Relaxed structures: P4/nmm BiOCl(001) on C2/m As2Te3(001)

6 cells of BiOCl(001) on 3 of As2Te3(001), with [010] along [1-10]; the film is strained by +1.4% and −4.2% in the plane and +2.4% along its normal. The learned potential PET-MAD placed the film on the substrate, for up to three pairs of terminations. DFT then relaxed up to 6 Å on each side of the interface, with the rest of the substrate held and the rest of the film rigid, and the same atoms of each slab alone.

The interface (36 As, 36 Bi, 36 Cl, 36 O and 54 Te atoms), relaxed in r2SCAN+rVV10:
198
Lattice="2.0108 7.3267 0 -12.0649 0 0 0 0 64.8" pbc="T T F"
As -10.04 6.978 6.669
As -6.018 6.978 6.669
As -1.996 6.978 6.669
Te -8.04 2.103 7.516
Te -4.019 2.103 7.516
Te 0.003 2.103 7.516
Te -8.029 5.908 8.106
Te -4.007 5.908 8.106
Te 0.014 5.908 8.106
As -10.057 1.299 9.485
As -6.036 1.299 9.485
As -2.014 1.299 9.485
Te -10.053 3.805 10.582
Te -6.032 3.805 10.582
Te -2.01 3.805 10.582
Te -8.045 0.297 11.238
Te -4.023 0.297 11.238
Te -0.002 0.297 11.238
As -8.043 2.824 12.334
As -4.022 2.824 12.334
As 0 2.824 12.334
Te -8.043 5.442 13.793
Te -4.022 5.442 13.793
Te 0 5.442 13.793
Te -10.054 1.92 14.265
Te -6.032 1.92 14.265
Te -2.011 1.92 14.265
As -10.054 4.353 15.291
As -6.032 4.353 15.291
As -2.011 4.353 15.291
As -8.043 0.545 16.545
As -4.022 0.545 16.545
As 0 0.545 16.545
Te -8.043 2.978 17.572
Te -4.022 2.978 17.572
Te 0 2.978 17.572
Te -8.043 6.782 18.043
Te -4.022 6.782 18.043
Te 0 6.782 18.043
As -10.054 2.074 19.503
As -6.032 2.074 19.503
As -2.011 2.074 19.503
Te -10.054 4.606 20.588
Te -6.032 4.606 20.588
Te -2.011 4.606 20.588
Te -8.043 1.101 21.238
Te -4.022 1.101 21.238
Te 0 1.101 21.238
As -8.043 3.634 22.323
As -4.022 3.634 22.323
As 0 3.634 22.323
Te -8.043 6.252 23.783
Te -4.022 6.252 23.783
Te 0 6.252 23.783
Te -10.054 2.729 24.255
Te -6.032 2.729 24.255
Te -2.011 2.729 24.255
As -10.054 5.162 25.281
As -6.032 5.162 25.281
As -2.011 5.162 25.281
As -8.043 1.354 26.535
As -4.022 1.354 26.535
As 0 1.354 26.535
Te -8.043 3.788 27.561
Te -4.022 3.788 27.561
Te 0 3.788 27.561
Te -10.054 0.265 28.033
Te -6.032 0.265 28.033
Te -2.011 0.265 28.033
As -10.054 2.883 29.492
As -6.032 2.883 29.492
As -2.011 2.883 29.492
Te -10.061 5.383 30.634
Te -6.043 5.39 30.627
Te -2.025 5.387 30.627
Te -8.022 1.871 31.215
Te -4.011 1.884 31.209
Te 0.002 1.859 31.194
As 0.014 4.327 32.346
As -8.017 4.348 32.356
As -3.992 4.359 32.352
Te -0.001 7.034 33.635
Te -8.045 7.073 33.604
Te -3.95 7.085 33.614
Te -10.061 3.523 34.265
Te -2.03 3.529 34.289
Te -6.039 3.619 34.37
As -10.039 5.987 35.076
As -1.986 5.994 35.121
As -5.991 6.12 35.081
Cl -5.242 1.206 37.724
Cl -8.911 2.398 37.744
Cl -1.59 0.046 37.769
Cl -0.521 3.652 37.755
Cl -4.21 4.846 37.753
Cl -7.936 6.078 37.794
Bi -11.273 1.215 39.15
Bi -2.894 2.426 39.133
Bi -6.581 3.637 39.135
Bi -10.271 4.867 39.148
Bi -1.891 6.097 39.129
Bi -5.574 7.317 39.135
O -9.426 0.595 40.4
O -3.4 0.601 40.422
O -7.082 1.813 40.419
O -1.05 1.821 40.403
O -10.767 3.038 40.427
O -4.74 3.037 40.397
O -8.424 4.253 40.399
O -2.391 4.261 40.423
O -6.076 5.477 40.418
O -0.045 5.484 40.399
O -9.766 6.704 40.426
O -3.732 6.703 40.394
Bi -5.236 1.205 41.679
Bi -8.925 2.426 41.685
Bi -0.558 3.655 41.683
Bi -4.236 4.871 41.673
Bi -7.917 6.088 41.678
Bi 0.457 7.313 41.681
Cl -11.272 1.206 43.049
Cl -2.894 2.427 43.049
Cl -6.58 3.649 43.049
Cl -10.267 4.87 43.049
Cl -1.889 6.091 43.049
Cl -5.575 7.312 43.049
Cl -5.24 1.205 45.292
Cl -8.926 2.426 45.292
Cl -0.548 3.647 45.292
Cl -4.234 4.868 45.292
Cl -7.921 6.089 45.292
Cl 0.457 7.31 45.292
Bi -11.274 1.205 46.657
Bi -2.896 2.426 46.657
Bi -6.582 3.647 46.657
Bi -10.269 4.868 46.657
Bi -1.891 6.09 46.657
Bi -5.577 7.311 46.657
O -9.43 0.594 47.925
O -3.397 0.594 47.946
O -7.084 1.815 47.946
O -1.051 1.816 47.925
O -10.771 3.036 47.946
O -4.738 3.037 47.925
O -8.424 4.258 47.925
O -2.392 4.258 47.946
O -6.079 5.479 47.946
O -0.046 5.479 47.925
O -9.765 6.7 47.946
O -3.732 6.7 47.925
Bi -5.24 1.204 49.214
Bi -8.927 2.426 49.214
Bi -0.548 3.647 49.214
Bi -4.235 4.868 49.214
Bi -7.921 6.089 49.214
Bi 0.457 7.31 49.214
Cl -11.272 1.206 50.579
Cl -2.894 2.427 50.579
Cl -6.58 3.649 50.579
Cl -10.267 4.87 50.579
Cl -1.889 6.091 50.579
Cl -5.575 7.312 50.579
Cl -5.24 1.205 52.823
Cl -8.926 2.426 52.823
Cl -0.548 3.647 52.823
Cl -4.234 4.868 52.823
Cl -7.921 6.089 52.823
Cl 0.457 7.31 52.823
Bi -11.278 1.212 54.196
Bi -2.9 2.433 54.196
Bi -6.586 3.654 54.196
Bi -10.273 4.875 54.196
Bi -1.894 6.096 54.196
Bi -5.581 7.317 54.196
O -9.431 0.603 55.456
O -3.397 0.598 55.476
O -7.083 1.819 55.476
O -1.053 1.824 55.456
O -10.77 3.04 55.476
O -4.739 3.045 55.456
O -8.426 4.266 55.456
O -2.391 4.261 55.476
O -6.078 5.482 55.476
O -0.047 5.487 55.456
O -9.764 6.703 55.476
O -3.734 6.708 55.456
Bi -5.242 1.208 56.74
Bi -8.928 2.429 56.74
Bi -0.55 3.65 56.74
Bi -4.237 4.872 56.74
Bi -7.923 6.093 56.74
Bi 0.455 7.314 56.74
Cl -11.272 1.214 58.145
Cl -2.893 2.435 58.145
Cl -6.58 3.656 58.145
Cl -10.266 4.878 58.145
Cl -1.888 6.099 58.145
Cl -5.574 7.32 58.145

The strained slab of P4/nmm BiOCl(001) alone (36 Bi, 36 Cl and 36 O atoms), relaxed in r2SCAN+rVV10:
108
Lattice="2.0108 7.3267 0 -12.0649 0 0 0 0 33.6" pbc="T T F"
Cl -5.241 1.21 6.592
Cl -8.928 2.431 6.595
Cl -0.549 3.655 6.595
Cl -4.235 4.874 6.594
Cl -7.921 6.094 6.595
Cl 0.455 7.316 6.591
Bi -11.278 1.205 7.998
Bi -2.899 2.426 7.998
Bi -6.585 3.646 7.998
Bi -10.271 4.868 7.999
Bi -1.893 6.09 7.998
Bi -5.58 7.311 7.998
O -9.431 0.597 9.262
O -3.398 0.597 9.284
O -7.086 1.818 9.284
O -1.054 1.818 9.262
O -10.771 3.039 9.283
O -4.739 3.038 9.262
O -8.424 4.26 9.261
O -2.392 4.262 9.284
O -6.08 5.483 9.284
O -0.047 5.48 9.261
O -9.766 6.702 9.283
O -3.733 6.701 9.26
Bi -5.245 1.208 10.542
Bi -8.931 2.431 10.542
Bi -0.552 3.651 10.542
Bi -4.239 4.873 10.542
Bi -7.926 6.093 10.542
Bi 0.454 7.313 10.541
Cl -11.272 1.201 11.912
Cl -2.893 2.422 11.912
Cl -6.58 3.643 11.912
Cl -10.266 4.865 11.912
Cl -1.888 6.086 11.912
Cl -5.574 7.307 11.912
Cl -5.239 1.199 14.156
Cl -8.926 2.421 14.156
Cl -0.547 3.642 14.156
Cl -4.234 4.863 14.156
Cl -7.92 6.084 14.156
Cl 0.458 7.305 14.156
Bi -11.274 1.2 15.521
Bi -2.895 2.421 15.521
Bi -6.582 3.642 15.521
Bi -10.268 4.863 15.521
Bi -1.89 6.084 15.521
Bi -5.576 7.305 15.521
O -9.429 0.589 16.789
O -3.397 0.589 16.81
O -7.083 1.81 16.81
O -1.05 1.81 16.789
O -10.77 3.031 16.81
O -4.737 3.032 16.789
O -8.423 4.253 16.789
O -2.391 4.253 16.81
O -6.078 5.474 16.81
O -0.045 5.474 16.789
O -9.764 6.695 16.81
O -3.731 6.695 16.789
Bi -5.239 1.199 18.078
Bi -8.926 2.42 18.078
Bi -0.547 3.642 18.078
Bi -4.234 4.863 18.078
Bi -7.92 6.084 18.078
Bi 0.458 7.305 18.078
Cl -11.272 1.201 19.443
Cl -2.893 2.422 19.443
Cl -6.58 3.643 19.443
Cl -10.266 4.865 19.443
Cl -1.888 6.086 19.443
Cl -5.574 7.307 19.443
Cl -5.239 1.199 21.686
Cl -8.926 2.421 21.686
Cl -0.547 3.642 21.686
Cl -4.234 4.863 21.686
Cl -7.92 6.084 21.686
Cl 0.458 7.305 21.686
Bi -11.277 1.206 23.059
Bi -2.899 2.428 23.059
Bi -6.585 3.649 23.059
Bi -10.272 4.87 23.059
Bi -1.893 6.091 23.059
Bi -5.58 7.312 23.059
O -9.43 0.597 24.319
O -3.396 0.593 24.34
O -7.083 1.814 24.34
O -1.052 1.819 24.319
O -10.769 3.035 24.34
O -4.738 3.04 24.319
O -8.425 4.261 24.319
O -2.391 4.256 24.34
O -6.077 5.477 24.34
O -0.046 5.482 24.319
O -9.764 6.698 24.34
O -3.733 6.703 24.319
Bi -5.241 1.203 25.603
Bi -8.928 2.424 25.603
Bi -0.549 3.645 25.603
Bi -4.236 4.866 25.603
Bi -7.922 6.088 25.603
Bi 0.456 7.309 25.603
Cl -11.271 1.209 27.009
Cl -2.893 2.43 27.009
Cl -6.579 3.651 27.009
Cl -10.265 4.872 27.009
Cl -1.887 6.094 27.009
Cl -5.574 7.315 27.009
